Relaxed surfaces of Sn3Sc4O12 (P-1)

Miller indices refer to the conventional cell with roughly a = 6.2 Å, b = 6.1 Å, c = 6.2 Å, alpha = 99.4°, beta = 99.5°, gamma = 98.8°. A slab's termination, or an adsorbate's site, needn't be the most stable one. Unless it was free, the lattice is the bulk crystal's, which may come from another functional.

A (111) slab with H added as an adsorbate (1 H, 36 O, 12 Sc and 9 Sn atoms, net moment 1 μB), relaxed in r2SCAN with the first 35 atoms held:
58
Lattice="9.2463 0 0 -4.5656 8.2188 0 0 0 22.9516" pbc="T T F"
O -1.759 5.032 6.396
O 1.422 4.155 6.462
O 0.792 7.368 6.525
O 1.919 0.351 6.745
O 8.242 1.693 6.701
O 3.912 6.679 6.829
Sn 2.584 8.187 7.094
Sc 0.984 2.171 7.193
Sn 0.098 5.498 7.225
Sc -3.16 6.581 7.22
O 5.735 1.577 7.293
Sc 3.85 0.614 7.465
Sn 6.922 3.257 7.471
Sc 3.198 4.698 7.544
O 2.957 2.6 7.844
O 5.348 4.573 7.764
O -1.114 6.874 8.229
O -0.54 3.82 8.395
O 1.704 5.762 8.55
O 7.474 0.091 9.092
O -3.514 6.787 9.234
O 0.909 1.574 9.251
O 3.965 0.938 9.606
O 6.472 2.985 9.625
O 3.51 4.367 9.726
Sn 2.641 2.48 9.925
Sc 5.485 4.825 10.01
Sn 0 0 10.226
Sc 6.033 1.061 10.231
Sc -1.353 7.157 10.22
Sc -0.804 3.393 10.442
Sn 2.04 5.738 10.526
O 1.171 3.851 10.726
O -1.792 5.234 10.827
O 0.715 7.281 10.845
O 8.177 1.404 11.212
O 3.806 6.593 11.188
O -2.811 8.209 11.304
O 2.939 2.442 11.917
O 5.775 1.373 12.211
O 5.304 4.325 12.17
O 1.71 5.633 12.614
O -0.717 3.583 12.684
Sc 1.453 3.56 12.908
O -1.052 6.869 12.88
Sn -2.142 5.119 13.011
Sc 0.845 7.649 12.955
Sc 7.911 1.562 13.233
Sn 4.533 2.689 13.235
Sn 2.098 0.16 13.292
Sc 3.735 6.059 13.254
O 0.757 1.624 13.641
O -3.611 6.742 13.702
O 2.79 7.852 13.684
O 3.849 0.907 14.013
O 3.266 4.078 14.004
O 6.311 2.593 14.402
H 6.292 2.92 15.305

A (111) slab (36 O, 12 Sc and 9 Sn atoms), relaxed in r2SCAN with the first 35 atoms held:
57
Lattice="9.2463 0 0 -4.5656 8.2188 0 0 0 22.9516" pbc="T T F"
O -1.759 5.032 6.396
O 1.422 4.155 6.462
O 0.792 7.368 6.525
O 1.919 0.351 6.745
O 8.242 1.693 6.701
O 3.912 6.679 6.829
Sn 2.584 8.187 7.094
Sc 0.984 2.171 7.193
Sn 0.098 5.498 7.225
Sc -3.16 6.581 7.22
O 5.735 1.577 7.293
Sc 3.85 0.614 7.465
Sn 6.922 3.257 7.471
Sc 3.198 4.698 7.544
O 2.957 2.6 7.844
O 5.348 4.573 7.764
O -1.114 6.874 8.229
O -0.54 3.82 8.395
O 1.704 5.762 8.55
O 7.474 0.091 9.092
O -3.514 6.787 9.234
O 0.909 1.574 9.251
O 3.965 0.938 9.606
O 6.472 2.985 9.625
O 3.51 4.367 9.726
Sn 2.641 2.48 9.925
Sc 5.485 4.825 10.01
Sn 0 0 10.226
Sc 6.033 1.061 10.231
Sc -1.353 7.157 10.22
Sc -0.804 3.393 10.442
Sn 2.04 5.738 10.526
O 1.171 3.851 10.726
O -1.792 5.234 10.827
O 0.715 7.281 10.845
O 8.195 1.432 11.218
O 3.772 6.644 11.2
O -2.793 8.127 11.359
O 2.977 2.457 11.901
O 5.221 4.399 12.056
O 5.795 1.345 12.222
O 1.724 5.618 12.608
O -0.668 3.645 12.687
Sc 1.482 3.521 12.908
Sn -2.241 4.962 12.98
Sc 0.831 7.605 12.987
Sc 7.84 1.638 13.232
Sn 4.583 2.722 13.227
O -1.054 6.642 13.156
Sc 3.696 6.048 13.259
Sn 2.097 0.032 13.357
O 0.769 1.54 13.622
O -3.561 6.525 13.749
O 2.761 7.868 13.707
O 3.89 0.851 13.927
O 3.258 4.064 13.989
O 6.439 3.187 14.057

A (111) slab (36 O, 12 Sc and 9 Sn atoms), relaxed in HSE06+D4 with the first 35 atoms held:
57
Lattice="9.2463 0 0 -4.5656 8.2188 0 0 0 22.9516" pbc="T T F"
O -1.759 5.032 6.396
O 1.422 4.155 6.462
O 0.792 7.368 6.525
O 1.919 0.351 6.745
O 8.242 1.693 6.701
O 3.912 6.679 6.829
Sn 2.584 8.187 7.094
Sc 0.984 2.171 7.193
Sn 0.098 5.498 7.225
Sc -3.16 6.581 7.22
O 5.735 1.577 7.293
Sc 3.85 0.614 7.465
Sn 6.922 3.257 7.471
Sc 3.198 4.698 7.544
O 2.957 2.6 7.844
O 5.348 4.573 7.764
O -1.114 6.874 8.229
O -0.54 3.82 8.395
O 1.704 5.762 8.55
O 7.474 0.091 9.092
O -3.514 6.787 9.234
O 0.909 1.574 9.251
O 3.965 0.938 9.606
O 6.472 2.985 9.625
O 3.51 4.367 9.726
Sn 2.641 2.48 9.925
Sc 5.485 4.825 10.01
Sn 0 0 10.226
Sc 6.033 1.061 10.231
Sc -1.353 7.157 10.22
Sc -0.804 3.393 10.442
Sn 2.04 5.738 10.526
O 1.171 3.851 10.726
O -1.792 5.234 10.827
O 0.715 7.281 10.845
O 8.197 1.432 11.201
O 3.764 6.649 11.186
O -2.791 8.13 11.339
O 2.981 2.461 11.881
O 5.225 4.406 12.03
O 5.799 1.352 12.204
O 1.73 5.618 12.59
O -0.671 3.639 12.661
Sc 1.485 3.52 12.878
Sn -2.24 4.965 12.947
Sc 0.824 7.611 12.961
O -1.059 6.638 13.127
Sc 7.836 1.64 13.198
Sn 4.586 2.73 13.189
Sc 3.696 6.058 13.227
Sn 2.095 0.031 13.322
O 0.778 1.539 13.585
O -3.559 6.533 13.704
O 2.756 7.874 13.666
O 3.886 0.846 13.871
O 3.267 4.064 13.946
O 6.434 3.2 14.012

A (111) slab with H added as an adsorbate (1 H, 36 O, 12 Sc and 9 Sn atoms, net moment 1 μB), relaxed in HSE06+D4 with the first 35 atoms held:
58
Lattice="9.2463 0 0 -4.5656 8.2188 0 0 0 22.9516" pbc="T T F"
O -1.759 5.032 6.396
O 1.422 4.155 6.462
O 0.792 7.368 6.525
O 1.919 0.351 6.745
O 8.242 1.693 6.701
O 3.912 6.679 6.829
Sn 2.584 8.187 7.094
Sc 0.984 2.171 7.193
Sn 0.098 5.498 7.225
Sc -3.16 6.581 7.22
O 5.735 1.577 7.293
Sc 3.85 0.614 7.465
Sn 6.922 3.257 7.471
Sc 3.198 4.698 7.544
O 2.957 2.6 7.844
O 5.348 4.573 7.764
O -1.114 6.874 8.229
O -0.54 3.82 8.395
O 1.704 5.762 8.55
O 7.474 0.091 9.092
O -3.514 6.787 9.234
O 0.909 1.574 9.251
O 3.965 0.938 9.606
O 6.472 2.985 9.625
O 3.51 4.367 9.726
Sn 2.641 2.48 9.925
Sc 5.485 4.825 10.01
Sn 0 0 10.226
Sc 6.033 1.061 10.231
Sc -1.353 7.157 10.22
Sc -0.804 3.393 10.442
Sn 2.04 5.738 10.526
O 1.171 3.851 10.726
O -1.792 5.234 10.827
O 0.715 7.281 10.845
O 8.178 1.405 11.195
O 3.798 6.599 11.174
O -2.809 8.212 11.283
O 2.938 2.443 11.896
O 5.314 4.316 12.137
O 5.772 1.369 12.192
O 1.714 5.632 12.596
O -0.717 3.579 12.663
Sc 1.454 3.558 12.878
O -1.055 6.874 12.854
Sc 0.841 7.65 12.927
Sn -2.14 5.125 12.977
Sc 7.908 1.564 13.2
Sn 4.531 2.691 13.196
Sc 3.733 6.07 13.223
Sn 2.093 0.16 13.258
O 0.758 1.62 13.599
O 2.787 7.855 13.644
O -3.605 6.739 13.657
O 3.836 0.912 13.964
O 3.275 4.081 13.956
O 6.306 2.594 14.361
H 6.291 2.918 15.262
